Relaxed structures from a DFT study of gaseous Zr(OiPr)3; name: triisopropoxozirconium

They can include metastable forms and fragments. An ion may have rearranged or come apart. Learned potentials proposed many of the starting structures.

The neutral form of Zr(OiPr)3 (9 C, 21 H, 3 O and 1 Zr atoms, doublet), relaxed in ωB97X-D3(BJ):
34
pbc="F F F"
Zr 0.231 -0.027 0.216
C -1.564 -2.82 2.545
C -1.408 -1.326 2.815
C -2.752 -0.621 2.972
O -0.678 -0.726 1.772
H -2.094 -3.319 3.372
H -0.578 -3.294 2.427
H -2.138 -2.978 1.617
H -0.829 -1.194 3.749
H -3.35 -0.737 2.054
H -3.323 -1.041 3.816
H -2.602 0.455 3.155
C 1.948 -1.052 -3.294
C 1.287 -1.976 -2.275
C 2.241 -3.051 -1.761
O 0.8 -1.22 -1.193
H 2.814 -0.545 -2.839
H 2.298 -1.617 -4.173
H 1.236 -0.285 -3.634
H 0.422 -2.473 -2.755
H 1.736 -3.691 -1.022
H 2.6 -3.687 -2.586
H 3.113 -2.582 -1.276
C 0.281 3.642 -1.608
C 0.507 3.278 -0.144
C -0.515 3.93 0.782
O 0.464 1.879 0.008
H 1.028 3.146 -2.247
H 0.358 4.73 -1.762
H -0.722 3.314 -1.929
H 1.519 3.615 0.152
H -1.533 3.607 0.508
H -0.328 3.637 1.827
H -0.468 5.028 0.714

The cation of Zr(OiPr)3 (9 C, 21 H, 3 O and 1 Zr atoms, charge +1, singlet), relaxed in ωB97X-D3(BJ):
34
pbc="F F F"
Zr 1.475 -0.114 1.048
C -1.672 -2.373 1.926
C -1.255 -1.077 2.602
C -2.235 0.065 2.39
O 0.035 -0.682 2.098
H -2.628 -2.725 2.341
H -0.92 -3.16 2.084
H -1.805 -2.218 0.843
H -1.108 -1.248 3.682
H -2.379 0.255 1.314
H -3.213 -0.189 2.826
H -1.876 0.988 2.87
C 0.3 -2.652 -1.713
C 1.659 -1.974 -1.654
C 1.919 -1.023 -2.809
O 1.756 -1.243 -0.416
H -0.506 -1.899 -1.739
H 0.222 -3.266 -2.623
H 0.148 -3.308 -0.843
H 2.454 -2.737 -1.608
H 2.902 -0.539 -2.708
H 1.905 -1.572 -3.762
H 1.141 -0.243 -2.851
C 0.667 2.757 -1.531
C 0.847 2.925 -0.031
C -0.418 3.359 0.691
O 1.295 1.673 0.525
H 1.6 2.415 -2.003
H 0.383 3.716 -1.988
H -0.131 2.027 -1.744
H 1.659 3.643 0.171
H -1.232 2.638 0.513
H -0.246 3.439 1.775
H -0.745 4.343 0.323

The anion of Zr(OiPr)3 (9 C, 21 H, 3 O and 1 Zr atoms, charge -1, singlet), relaxed in ωB97X-D3(BJ):
34
pbc="F F F"
Zr 0.141 -0.045 0.249
C -1.581 -2.855 2.544
C -1.408 -1.375 2.892
C -2.755 -0.698 3.158
O -0.731 -0.715 1.877
H -2.082 -3.408 3.358
H -0.596 -3.313 2.358
H -2.18 -2.953 1.623
H -0.804 -1.312 3.823
H -3.382 -0.746 2.252
H -3.292 -1.182 3.993
H -2.6 0.364 3.405
C 1.865 -0.917 -3.21
C 1.229 -1.939 -2.264
C 2.237 -3.003 -1.823
O 0.687 -1.301 -1.156
H 2.685 -0.392 -2.693
H 2.266 -1.4 -4.119
H 1.116 -0.166 -3.507
H 0.41 -2.45 -2.815
H 1.752 -3.721 -1.142
H 2.646 -3.554 -2.688
H 3.066 -2.526 -1.275
C 0.507 3.584 -1.672
C 0.539 3.247 -0.178
C -0.583 3.956 0.584
O 0.457 1.874 0.005
H 1.326 3.062 -2.192
H 0.611 4.669 -1.844
H -0.446 3.241 -2.109
H 1.509 3.604 0.231
H -1.562 3.622 0.2
H -0.533 3.696 1.653
H -0.512 5.053 0.481
